Relaxed structures: Ru(0001) on In2O3(11−20) (corundum structure)

The metal film is strained to fit the substrate, and the learned potential PET-MAD placed it. DFT then relaxed the substrate's upper half and the film's two nearest planes, with the rest of the film rigid.

The interface (24 In, 36 O and 60 Ru atoms), relaxed in r2SCAN+rVV10:
120
Lattice="-7.9755 0 0 -0.7944 -11.5291 0 0 0 26.6332" pbc="T T F"
O -3.454 -5.822 5.5
O -3.057 -0.058 5.5
O -5.483 -8.891 5.596
O -5.086 -3.127 5.596
O -8.126 -7.645 5.654
O -7.729 -1.881 5.654
In -5.181 -6.949 6.22
In -4.784 -1.184 6.22
In -7.486 -9.426 6.447
In -1.683 -6.61 6.415
In -7.089 -3.662 6.447
In -1.286 -0.846 6.415
In -3.757 -9.762 6.477
In -3.36 -3.998 6.477
O -1.571 -10.201 6.888
O -1.173 -4.437 6.888
O -3.456 -7.819 7.247
O -3.059 -2.055 7.247
O -6.647 -11.291 7.271
O -6.25 -5.526 7.271
O -6.567 -8.587 8.182
O -6.17 -2.822 8.182
O -3.905 -10.669 8.458
O -3.508 -4.905 8.458
O -1.292 -6.637 8.562
O -0.895 -0.872 8.562
In -5.835 -10.291 9.194
In -1.847 -10.291 9.194
In -7.32 -7.002 9.194
In -3.333 -7.002 9.194
In -5.437 -4.527 9.194
In -1.45 -4.527 9.194
In -6.923 -1.238 9.194
In -2.935 -1.238 9.194
O -7.875 -10.583 9.855
O -5.273 -6.695 9.948
O -7.462 -4.839 9.938
O -4.864 -0.883 10.002
O -2.545 -8.695 10.32
O -2.167 -2.891 10.286
O -2.419 -5.847 10.855
O -1.993 -0.1 10.929
O -5.615 -9.722 11.238
O -5.142 -3.789 11.155
O -7.643 -7.243 11.324
O -7.21 -1.298 11.388
In -7.626 -10.593 11.934
In -5.632 -7.709 11.89
In -5.204 -1.864 11.903
In -1.658 -7.492 11.996
In -7.081 -4.847 12.05
In -1.242 -1.849 11.979
In -3.614 -10.183 12.127
In -3.339 -4.579 12.171
O -0.978 -3.899 12.572
O -3.651 -8.118 12.66
O -5.218 -5.835 12.7
O -1.331 -9.603 12.816
O -3.321 -2.342 12.882
O -5.248 -0.032 13.222
Ru -4.784 -10.658 14.635
Ru -2.11 -10.638 14.664
Ru -0.916 -8.392 14.672
Ru -6.272 -8.344 14.732
Ru -3.622 -8.317 14.713
Ru -7.683 -6.075 14.704
Ru -5.037 -6.014 14.722
Ru -2.354 -6.044 14.695
Ru -1.09 -3.777 14.667
Ru -6.445 -3.72 14.729
Ru -3.805 -3.67 14.703
Ru -7.913 -1.426 14.707
Ru -2.554 -1.447 14.664
Ru -7.394 -10.688 14.757
Ru -5.272 -1.432 14.769
Ru -3.46 -11.416 16.738
Ru -0.818 -11.425 16.793
Ru -7.562 -9.104 16.811
Ru -4.899 -9.129 16.784
Ru -2.246 -9.124 16.784
Ru -6.336 -6.809 16.801
Ru -3.681 -6.81 16.788
Ru -1.027 -6.817 16.782
Ru -7.78 -4.513 16.781
Ru -5.111 -4.501 16.783
Ru -2.458 -4.511 16.772
Ru -6.558 -2.212 16.82
Ru -3.896 -2.184 16.828
Ru -1.233 -2.199 16.771
Ru -6.116 -11.42 16.876
Ru -7.474 -10.649 18.93
Ru -4.816 -10.649 18.93
Ru -2.157 -10.649 18.93
Ru -6.252 -8.343 18.93
Ru -3.593 -8.343 18.93
Ru -0.935 -8.343 18.93
Ru -7.688 -6.037 18.93
Ru -5.03 -6.037 18.93
Ru -2.371 -6.037 18.93
Ru -6.466 -3.732 18.93
Ru -3.807 -3.732 18.93
Ru -1.149 -3.732 18.93
Ru -7.902 -1.426 18.93
Ru -5.244 -1.426 18.93
Ru -2.585 -1.426 18.93
Ru -6.109 -11.418 21.058
Ru -3.451 -11.418 21.058
Ru -0.792 -11.418 21.058
Ru -7.545 -9.112 21.058
Ru -4.887 -9.112 21.058
Ru -2.229 -9.112 21.058
Ru -6.323 -6.806 21.058
Ru -3.665 -6.806 21.058
Ru -1.006 -6.806 21.058
Ru -7.76 -4.5 21.058
Ru -5.101 -4.5 21.058
Ru -2.442 -4.5 21.058
Ru -6.537 -2.194 21.058
Ru -3.879 -2.194 21.058
Ru -1.22 -2.194 21.058

The substrate's slab alone (24 In and 36 O atoms), relaxed in r2SCAN+rVV10:
60
Lattice="-7.9755 0 0 -0.7944 -11.5291 0 0 0 26.6332" pbc="T T F"
O -3.454 -5.822 5.5
O -3.057 -0.058 5.5
O -5.483 -8.891 5.596
O -5.086 -3.127 5.596
O -8.126 -7.645 5.654
O -7.729 -1.881 5.654
In -5.181 -6.949 6.22
In -4.784 -1.184 6.22
In -7.486 -9.426 6.447
In -1.683 -6.61 6.415
In -7.089 -3.662 6.447
In -1.286 -0.846 6.415
In -3.757 -9.762 6.477
In -3.36 -3.998 6.477
O -1.571 -10.201 6.888
O -1.173 -4.437 6.888
O -3.456 -7.819 7.247
O -3.059 -2.055 7.247
O -6.647 -11.291 7.271
O -6.25 -5.526 7.271
O -6.567 -8.587 8.182
O -6.17 -2.822 8.182
O -3.905 -10.669 8.458
O -3.508 -4.905 8.458
O -1.292 -6.637 8.562
O -0.895 -0.872 8.562
In -5.835 -10.291 9.194
In -1.847 -10.291 9.194
In -7.32 -7.002 9.194
In -3.333 -7.002 9.194
In -5.437 -4.527 9.194
In -1.45 -4.527 9.194
In -6.923 -1.238 9.194
In -2.935 -1.238 9.194
O -7.875 -10.649 9.821
O -7.479 -4.893 9.83
O -5.263 -6.624 9.931
O -4.866 -0.861 9.928
O -2.602 -8.707 10.2
O -2.187 -2.936 10.195
O -5.706 -9.469 11.134
O -2.521 -5.995 11.11
O -5.31 -3.702 11.13
O -2.121 -0.234 11.105
O -7.603 -7.103 11.499
O -7.194 -1.329 11.493
In -1.683 -7.862 11.921
In -5.415 -7.525 11.904
In -1.284 -2.097 11.929
In -5.02 -1.758 11.906
In -7.482 -10.673 11.957
In -7.091 -4.913 11.966
In -3.973 -10.33 12.148
In -3.6 -4.579 12.154
O -1.081 -9.673 12.672
O -0.638 -3.874 12.72
O -3.684 -8.386 12.774
O -3.283 -2.631 12.769
O -5.705 -11.461 12.871
O -5.324 -5.698 12.879

The substrate's slab alone (24 In and 36 O atoms), relaxed in r2SCAN+rVV10:
60
Lattice="-7.9755 0 0 -0.7944 -11.5291 0 0 0 26.6332" pbc="T T F"
O -3.454 -5.822 5.5
O -3.057 -0.058 5.5
O -5.483 -8.891 5.596
O -5.086 -3.127 5.596
O -8.126 -7.645 5.654
O -7.729 -1.881 5.654
In -5.181 -6.949 6.22
In -4.784 -1.184 6.22
In -7.486 -9.426 6.447
In -1.683 -6.61 6.415
In -7.089 -3.662 6.447
In -1.286 -0.846 6.415
In -3.757 -9.762 6.477
In -3.36 -3.998 6.477
O -1.571 -10.201 6.888
O -1.173 -4.437 6.888
O -3.456 -7.819 7.247
O -3.059 -2.055 7.247
O -6.647 -11.291 7.271
O -6.25 -5.526 7.271
O -6.567 -8.587 8.182
O -6.17 -2.822 8.182
O -3.905 -10.669 8.458
O -3.508 -4.905 8.458
O -1.292 -6.637 8.562
O -0.895 -0.872 8.562
In -5.835 -10.291 9.194
In -1.847 -10.291 9.194
In -7.32 -7.002 9.194
In -3.333 -7.002 9.194
In -5.437 -4.527 9.194
In -1.45 -4.527 9.194
In -6.923 -1.238 9.194
In -2.935 -1.238 9.194
O -7.874 -10.658 9.828
O -7.477 -4.893 9.828
O -5.262 -6.624 9.93
O -4.865 -0.859 9.93
O -2.6 -8.708 10.206
O -2.203 -2.943 10.206
O -5.71 -9.477 11.144
O -2.519 -6.008 11.12
O -5.312 -3.713 11.144
O -2.122 -0.243 11.12
O -7.595 -7.096 11.499
O -7.198 -1.331 11.499
In -1.676 -7.873 11.939
In -5.405 -7.533 11.91
In -1.278 -2.108 11.939
In -5.008 -1.768 11.91
In -7.481 -10.688 11.974
In -7.084 -4.923 11.974
In -3.982 -10.348 12.169
In -3.585 -4.583 12.169
O -1.039 -9.653 12.737
O -0.642 -3.889 12.737
O -3.68 -8.405 12.794
O -3.282 -2.64 12.794
O -5.711 -11.475 12.889
O -5.313 -5.71 12.889

The strained film alone (60 Ru atoms), relaxed in r2SCAN+rVV10:
60
Lattice="-7.9755 0 0 -0.7944 -11.5291 0 0 0 26.6332" pbc="T T F"
Ru -8.381 -10.536 15.137
Ru -5.722 -10.536 15.137
Ru -3.064 -10.536 15.137
Ru -7.159 -8.23 15.137
Ru -4.5 -8.23 15.137
Ru -1.842 -8.23 15.137
Ru -5.936 -5.924 15.137
Ru -3.278 -5.924 15.137
Ru -0.619 -5.924 15.137
Ru -7.372 -3.619 15.137
Ru -4.714 -3.619 15.137
Ru -2.055 -3.619 15.137
Ru -6.15 -1.313 15.137
Ru -3.492 -1.313 15.137
Ru -0.833 -1.313 15.137
Ru -7.04 -11.308 17.214
Ru -4.381 -11.308 17.214
Ru -1.723 -11.308 17.214
Ru -8.476 -9.002 17.214
Ru -5.817 -9.002 17.214
Ru -3.159 -9.002 17.214
Ru -7.254 -6.696 17.214
Ru -4.595 -6.696 17.214
Ru -1.937 -6.696 17.214
Ru -6.031 -4.39 17.214
Ru -3.373 -4.39 17.214
Ru -0.714 -4.39 17.214
Ru -7.468 -2.084 17.214
Ru -4.809 -2.084 17.214
Ru -2.151 -2.084 17.214
Ru -8.379 -10.536 19.349
Ru -5.72 -10.536 19.349
Ru -3.062 -10.536 19.349
Ru -7.156 -8.23 19.349
Ru -4.498 -8.23 19.349
Ru -1.839 -8.23 19.349
Ru -5.934 -5.924 19.349
Ru -3.275 -5.924 19.349
Ru -0.617 -5.924 19.349
Ru -7.37 -3.618 19.349
Ru -4.712 -3.618 19.349
Ru -2.053 -3.618 19.349
Ru -6.148 -1.313 19.349
Ru -3.489 -1.313 19.349
Ru -0.831 -1.313 19.349
Ru -7.014 -11.305 21.477
Ru -4.355 -11.305 21.477
Ru -1.697 -11.305 21.477
Ru -8.45 -8.999 21.477
Ru -5.791 -8.999 21.477
Ru -3.133 -8.999 21.477
Ru -7.228 -6.693 21.477
Ru -4.569 -6.693 21.477
Ru -1.911 -6.693 21.477
Ru -6.005 -4.387 21.477
Ru -3.347 -4.387 21.477
Ru -0.688 -4.387 21.477
Ru -7.442 -2.081 21.477
Ru -4.783 -2.081 21.477
Ru -2.125 -2.081 21.477
